Relaxed surfaces of Sr3Mo2O7 (I4/mmm)

Miller indices refer to the conventional cell with roughly a = 4.0 Å, c = 21.3 Å. A slab's termination, or an adsorbate's site, needn't be the most stable one. Unless it was free, the lattice is the bulk crystal's, which may come from another functional.

A (001) slab (8 Mo, 28 O and 12 Sr atoms), relaxed in r2SCAN with the first 20 atoms held:
48
Lattice="3.9202 0 0 0 7.9922 0 0 0 33.952" pbc="T T F"
O 0 1.997 13.799
Mo 0 3.995 13.813
O 1.96 3.995 13.8
O 0 5.993 13.799
Mo 0 7.991 13.813
O 1.96 7.991 13.8
Sr 1.96 1.997 15.657
Sr 1.96 5.993 15.657
O 0 3.994 15.87
O 0 7.991 15.87
O 1.96 1.996 18.082
O 1.96 5.993 18.082
Sr 0 3.994 18.295
Sr 0 7.99 18.295
Mo 1.96 1.996 20.139
Mo 1.96 5.992 20.139
O 0 1.996 20.152
O 1.96 3.994 20.153
O 0 5.992 20.152
O 1.96 7.99 20.153
O 0 3.995 7.721
O 0 7.991 7.721
Sr 1.96 1.996 7.955
Sr 1.96 5.992 7.955
Mo 0 3.995 9.741
Mo 0 7.991 9.741
O 0 1.997 9.75
O 1.96 3.995 9.76
O 0 5.993 9.75
O 1.96 7.991 9.76
Sr 1.96 1.997 11.8
O 0 3.995 11.782
Sr 1.96 5.993 11.8
O 0 7.991 11.782
O 1.96 1.996 22.17
Sr 0 3.994 22.152
O 1.96 5.992 22.17
Sr 0 7.99 22.152
O 0 1.996 24.192
Mo 1.96 1.996 24.211
O 1.96 3.994 24.202
O 0 5.992 24.192
Mo 1.96 5.992 24.211
O 1.96 7.99 24.202
Sr 0 3.995 25.997
Sr 0 7.991 25.997
O 1.96 1.996 26.231
O 1.96 5.992 26.231

A (101) slab (16 Mo, 56 O and 24 Sr atoms, net moment 1.3 μB), relaxed in r2SCAN with the first 46 atoms held:
96
Lattice="7.8403 0 0 1.9601 10.573 0 0 0 31.0962" pbc="T T F"
O 3.92 10.106 12.005
O 7.84 10.106 12.005
Sr 1.96 8.282 12.356
Sr 5.88 8.282 12.356
O 1.96 5.9 12.814
O 5.88 5.9 12.814
Mo 1.96 3.881 13.203
O 3.92 3.868 13.205
Mo 5.88 3.881 13.203
O 7.84 3.868 13.205
O 1.96 1.889 13.586
O 5.88 1.889 13.586
O 1.96 10.483 13.967
Mo 3.92 10.47 13.969
O 5.88 10.483 13.967
Mo 7.84 10.47 13.969
O 3.92 8.451 14.358
O 7.84 8.451 14.358
Sr 3.92 6.069 14.816
Sr 7.84 6.069 14.816
O 1.96 4.245 15.168
O 5.88 4.245 15.168
Sr 3.92 2.267 15.548
Sr 7.84 2.267 15.548
O 1.96 0.289 15.929
O 5.88 0.289 15.929
Sr 1.96 9.038 16.28
Sr 5.88 9.038 16.28
O 1.96 6.656 16.738
O 5.88 6.656 16.738
Mo 1.96 4.636 17.127
O 3.92 4.623 17.129
Mo 5.88 4.636 17.127
O 7.84 4.623 17.129
O 1.96 2.645 17.51
O 5.88 2.645 17.51
Mo 1.96 0.653 17.893
O 3.92 0.666 17.891
Mo 5.88 0.653 17.893
O 7.84 0.666 17.891
O 3.92 9.206 18.282
O 7.84 9.206 18.282
Sr 3.92 6.825 18.74
Sr 7.84 6.825 18.74
O 1.96 5 19.092
O 5.88 5 19.092
Sr 7.836 0.554 8.047
O 3.724 9.159 8.141
O 8.034 9.166 8.142
Sr 5.881 7.654 8.619
Sr 1.958 7.541 8.724
O 7.85 3.166 9.016
O 1.965 5.199 9.238
O 5.874 5.243 9.16
Mo 1.972 3.237 9.327
O 3.916 3.191 9.264
Mo 5.874 3.265 9.301
O 1.857 1.143 9.597
O 5.986 1.153 9.609
Mo 3.953 9.753 10.008
O 5.879 9.793 10.007
Mo 7.807 9.758 10.009
O 1.961 9.71 10.155
O 3.977 7.728 10.488
O 7.783 7.728 10.486
Sr 3.944 5.34 10.914
Sr 7.82 5.324 10.906
O 5.937 3.351 11.237
O 1.901 3.312 11.253
Sr 3.927 1.509 11.528
Sr 7.837 1.473 11.654
Sr 3.923 3.06 19.442
Sr 7.834 3.025 19.568
O 2.019 1.222 19.843
O 5.823 1.182 19.86
Sr 1.937 9.767 20.183
Sr 5.9 9.783 20.19
O 1.903 7.379 20.608
O 5.937 7.378 20.611
O 3.92 5.397 20.941
Mo 5.913 5.349 21.087
O 7.841 5.313 21.089
Mo 1.927 5.354 21.088
O 2.063 3.391 21.5
O 5.774 3.381 21.487
Mo 1.948 1.297 21.77
Mo 5.886 1.268 21.795
O 7.845 1.343 21.832
O 3.915 9.907 21.859
O 7.846 9.863 21.936
O 3.911 1.367 22.08
Sr 3.923 7.565 22.373
Sr 7.84 7.453 22.477
Sr 3.924 3.98 23.049
O 2.156 5.948 22.955
O 5.687 5.94 22.955
